Relaxed surfaces of Ni2FeSbO6 (R3)

Miller indices refer to the conventional cell with roughly a = 5.1 Å, c = 13.8 Å. A slab's termination, or an adsorbate's site, needn't be the most stable one. Unless it was free, the lattice is the bulk crystal's, which may come from another functional.

A (0001) slab (4 Fe, 8 Ni, 24 O and 4 Sb atoms, net moment 0.4 μB), relaxed in r2SCAN with the first 20 atoms held:
40
Lattice="5.1 0 0 -2.55 4.4168 0 0 0 32.1246" pbc="T T F"
Ni 0 2.945 11.753
O 3.535 0.063 12.61
O 0.837 1.324 12.61
O 3.278 3.03 12.61
Sb 2.55 1.472 13.555
Ni 0 0 13.968
O 1.806 0.116 14.885
O 4.096 1.506 14.885
O 1.748 2.795 14.885
Fe 0 2.945 15.758
Ni 2.55 1.472 16.367
O 0.728 1.557 17.224
O -1.565 3.008 17.224
O 0.837 4.268 17.224
Sb 0 0 18.168
Ni 0 2.945 18.581
O 1.546 0.033 19.499
O 4.298 1.323 19.499
O 1.806 3.061 19.499
Fe 2.55 1.472 20.371
Ni 0 0 7.552
O 3.297 0.036 7.996
O 0.932 1.544 7.996
O 3.421 2.837 7.996
Sb 0 2.945 8.97
Ni 2.55 1.472 9.199
O -0.78 1.583 10.273
O 1.569 2.95 10.273
O -0.789 4.3 10.273
Fe 0 0 11.124
Ni 0 0 20.966
O 3.293 0.054 21.853
O 0.95 1.538 21.853
O 3.407 2.825 21.853
Sb 0 2.945 22.866
Ni 2.55 1.472 23.121
O -0.833 1.598 24.102
O 1.582 2.896 24.102
O -0.749 4.339 24.102
Fe 0 0 24.368

A (11-23) slab (10 Fe, 20 Ni, 60 O and 10 Sb atoms), relaxed in r2SCAN with the first 30 atoms held:
100
Lattice="8.8335 0 0 -2.9445 10.5424 0 0 0 25.2388" pbc="T T F"
O 5.741 2.918 10.561
O 4.268 8.189 10.561
O 0.063 2.989 10.69
O -1.409 8.26 10.69
Ni 0 4.934 11.403
Ni -1.472 10.206 11.403
Sb 5.889 4.572 11.604
Sb 4.417 9.844 11.604
O 7.395 1.214 12.313
O 5.922 6.485 12.313
O 1.589 1.339 12.54
O 4.267 1.311 12.49
Ni 2.945 2.996 12.475
O 0.116 6.611 12.54
O 2.795 6.583 12.49
Ni 1.472 8.267 12.475
O 7.446 4.098 12.697
O 5.974 9.369 12.697
Fe 0 2.463 12.769
O 1.324 4.151 12.793
Fe -1.472 7.734 12.769
O -0.148 9.422 12.793
O 4.48 4.222 12.922
O 3.008 9.494 12.922
Ni 5.889 0.897 13.635
Ni 4.417 6.168 13.635
Sb 2.945 0.535 13.835
Sb 1.472 5.806 13.835
O 2.978 2.448 14.545
O 1.506 7.719 14.545
Sb 6.02 2.183 7.174
Sb 4.548 7.455 7.174
O 6.022 4.035 7.869
O 4.55 9.306 7.869
O 2.728 4.301 8.1
O 0.208 4.408 8.095
O 1.256 9.572 8.1
O -1.265 9.68 8.095
Ni 3.002 0.498 8.214
Ni 1.529 5.77 8.214
O 1.457 1.617 8.28
O 7.504 1.595 8.281
O -0.015 6.888 8.28
O 6.032 6.866 8.281
Fe -0.024 0.099 8.403
O 4.435 1.805 8.374
Fe -1.496 5.37 8.403
O 2.962 7.077 8.374
Ni 4.37 3.771 9.153
Ni 2.898 9.042 9.153
Sb 1.45 3.299 9.298
Sb -0.023 8.571 9.298
O 1.518 5.254 10.163
O 0.046 10.525 10.163
O 6.015 0.127 10.305
O 8.705 0.092 10.295
Ni 7.357 1.769 10.277
O 4.543 5.398 10.305
O 7.233 5.363 10.295
Ni 5.885 7.04 10.277
O 3.026 2.871 10.433
O 1.554 8.142 10.433
Fe 4.417 1.274 10.586
Fe 2.945 6.545 10.586
O -0.123 2.536 14.743
Ni 7.359 4.155 14.697
O -1.596 7.807 14.743
Ni 5.887 9.426 14.697
O 6.048 2.551 14.787
O 4.576 7.822 14.787
O 4.492 0.048 14.914
O 3.02 5.32 14.914
O 7.238 0.082 14.968
O 1.466 0.181 15.04
Fe 4.432 3.68 15.014
O 5.766 5.354 14.968
O -0.006 5.452 15.04
Fe 2.96 8.951 15.014
Ni 1.502 2.195 16.014
Ni 0.029 7.466 16.014
Sb 7.424 1.669 16.101
Sb 5.952 6.94 16.101
Ni 4.386 0.08 16.936
O 7.463 3.605 16.869
O 4.231 3.919 16.867
Ni 2.913 5.352 16.936
O 5.99 8.876 16.869
O 2.759 9.19 16.867
O 1.416 3.886 16.999
Fe 0.06 4.987 16.999
O -0.056 9.157 16.999
Fe -1.413 10.259 16.999
O 0.138 1.1 17.143
O -1.335 6.371 17.143
O 2.701 1.049 17.22
O 1.229 6.32 17.22
O 5.94 1.426 17.372
O 4.468 6.697 17.372
Ni 5.701 3.298 17.652
Ni 4.229 8.569 17.652

A (10-14) slab (8 Fe, 16 Ni, 48 O and 8 Sb atoms), relaxed in r2SCAN with the first 36 atoms held:
80
Lattice="5.1 0 0 0 14.9617 0 0 0 25.1315" pbc="T T F"
O 3.278 3.732 10.715
O 1.806 7.428 10.72
O 3.278 11.212 10.715
O 1.806 14.909 10.72
Sb 2.55 5.54 10.932
Sb 2.55 13.021 10.932
Fe 2.55 1.736 11.013
Fe 2.55 9.216 11.013
Ni 0 3.27 11.442
Ni 0 10.751 11.442
Ni 0 6.954 11.514
Ni 0 14.435 11.514
O 4.298 1.315 11.792
O 0.837 5.074 11.767
O 4.298 8.796 11.792
O 0.837 12.555 11.767
O 3.535 6.067 12.544
O 3.535 13.548 12.544
O 1.546 2.33 12.587
O 1.546 9.811 12.587
O 4.356 3.424 13.444
O 0.728 7.208 13.438
O 4.356 10.905 13.444
O 0.728 14.689 13.438
Sb 0 1.536 13.656
Fe 0 5.213 13.737
Sb 0 9.017 13.656
Fe 0 12.693 13.737
Ni 2.55 2.95 14.238
Ni 2.55 6.747 14.166
Ni 2.55 10.431 14.238
Ni 2.55 14.228 14.166
O 3.387 1.07 14.49
O 1.748 4.792 14.516
O 3.387 8.551 14.49
O 1.748 12.273 14.516
O 1.549 2.76 7.14
O 1.549 10.241 7.14
O 0.618 0.123 7.953
O 4.356 4.011 8.044
O 0.618 7.604 7.953
O 4.356 11.492 8.044
Sb 0.121 2.088 8.161
Sb 0.121 9.568 8.161
Fe 0.014 5.691 8.436
Fe 0.014 13.172 8.436
Ni 2.577 3.449 8.725
Ni 2.577 10.93 8.725
O 3.436 1.59 8.835
Ni 2.412 7.353 8.77
O 3.436 9.071 8.835
Ni 2.412 14.834 8.77
O 1.802 5.351 9.02
O 1.802 12.832 9.02
O 1.011 2.547 9.844
O 1.011 10.028 9.844
O 4.051 6.391 9.859
O 4.051 13.872 9.859
O 0.985 2.072 15.255
O 4.069 5.82 15.266
O 0.985 9.553 15.255
O 4.069 13.301 15.266
O 3.208 3.15 16.226
O 1.729 6.948 16.194
O 3.208 10.631 16.226
O 1.729 14.428 16.194
Fe 2.774 1.094 16.366
Fe 2.774 8.575 16.366
Sb 2.498 5.03 16.457
Sb 2.498 12.511 16.458
Ni 5.056 2.784 16.798
Ni 5.056 10.265 16.798
Ni 5.006 6.44 16.975
Ni 5.006 13.921 16.975
O 4.389 0.886 17.165
O 0.778 4.512 17.156
O 4.389 8.367 17.165
O 0.778 11.993 17.156
O 3.536 5.633 17.905
O 3.536 13.114 17.905

A (10-17) slab (12 Fe, 24 Ni, 72 O and 12 Sb atoms, net moment 1.2 μB), relaxed in r2SCAN with the first 52 atoms held:
120
Lattice="5.1 0 0 0 22.5824 0 0 0 27.7731" pbc="T T F"
O 0.985 3.419 11.61
O 3.535 14.71 11.61
Sb 2.55 6.55 11.977
O 4.298 9.918 12.027
Sb 0 17.841 11.977
O 1.748 21.209 12.027
O 3.278 4.743 12.203
Ni 0 8.063 12.201
O 0.728 16.034 12.203
Ni 2.55 19.354 12.201
O 1.546 11.094 12.554
O 4.096 22.386 12.554
O 0.837 6.299 12.9
O 3.387 17.591 12.9
Fe 2.55 2.878 12.974
Ni 0 4.47 13.02
Fe 0 14.169 12.974
Ni 2.55 15.761 13.02
O 1.806 1.071 13.121
O 4.356 12.362 13.121
O 3.535 7.45 13.415
O 0.985 18.741 13.415
O 4.298 2.658 13.832
Sb 0 10.581 13.782
O 1.748 13.949 13.832
Sb 2.55 21.872 13.782
Ni 0 0.803 14.006
O 0.728 8.774 14.007
Ni 2.55 12.094 14.006
O 3.278 20.065 14.007
O 1.546 3.834 14.358
O 4.096 15.126 14.358
O 3.387 10.331 14.704
O 0.837 21.622 14.704
Fe 0 6.909 14.779
Ni 2.55 8.501 14.824
Fe 2.55 18.2 14.779
Ni 0 19.793 14.824
O 4.356 5.102 14.926
O 1.806 16.394 14.926
O 3.535 0.19 15.219
O 0.985 11.481 15.219
Sb 0 3.321 15.587
O 1.748 6.689 15.636
Sb 2.55 14.612 15.587
O 4.298 17.98 15.636
O 0.728 1.514 15.812
Ni 2.55 4.834 15.811
O 3.278 12.805 15.812
Ni 0 16.125 15.811
O 4.096 7.866 16.163
O 1.546 19.157 16.163
O 4.085 21.229 7.212
O 1.713 22.559 7.683
Fe 2.521 1.567 8.135
Sb 2.633 20.859 8.341
O 4.332 1.61 8.428
O 3.128 18.917 8.559
Ni 5.08 22.327 8.557
O 1.619 2.934 8.992
O 4.093 14.184 8.972
O 0.864 20.579 9.147
Ni 4.934 18.956 9.429
O 4.298 4.204 9.504
O 1.77 15.588 9.512
Fe 2.552 17.291 9.548
O 3.503 21.805 9.845
Fe 5.093 5.78 9.987
Sb 0.018 2.468 10.08
Sb 2.658 13.791 10.12
O 4.341 17.13 10.185
O 1.798 5.802 10.26
Ni 0.014 15.243 10.349
O 0.755 0.629 10.375
Ni 2.564 3.955 10.442
O 3.164 11.833 10.383
O 4.122 7.092 10.811
O 1.521 18.342 10.751
O 0.878 13.465 10.911
O 3.432 2.194 11.075
Ni 2.558 0.399 11.213
Fe 5.093 21.473 11.182
Fe 2.557 10.109 11.319
Ni 4.949 11.797 11.251
O 4.35 19.589 11.272
O 1.79 8.414 11.353
O 0.808 14.335 16.418
Ni 2.536 1.251 16.536
O 3.407 2.966 16.456
Fe 0.221 22.101 16.511
Fe 2.563 10.929 16.638
Ni 5.077 12.508 16.615
O 1.774 9.171 16.736
O 4.291 20.484 16.748
O 0.954 4.222 16.994
O 3.536 15.536 16.998
Sb 2.55 7.383 17.401
O 1.822 22.117 17.356
O 4.311 10.786 17.479
Sb 5.062 18.695 17.47
O 3.299 5.611 17.606
O 0.678 16.8 17.686
Ni 2.459 20.19 17.652
Ni 0 8.874 17.791
O 1.557 12.033 17.912
Ni 0.009 5.46 18.037
O 0.86 7.105 18.308
Fe 0.263 14.885 18.251
Ni 2.538 16.61 18.324
O 3.354 18.349 18.288
O 4.281 13.318 18.542
O 3.45 8.352 18.838
O 0.986 19.607 18.753
O 1.879 14.85 19.108
Sb 0.043 11.56 19.248
Ni 2.537 13.042 19.411
O 0.742 9.763 19.487
Ni 2.584 9.656 19.857
O 3.379 11.368 20.067
O 1.072 12.589 20.478
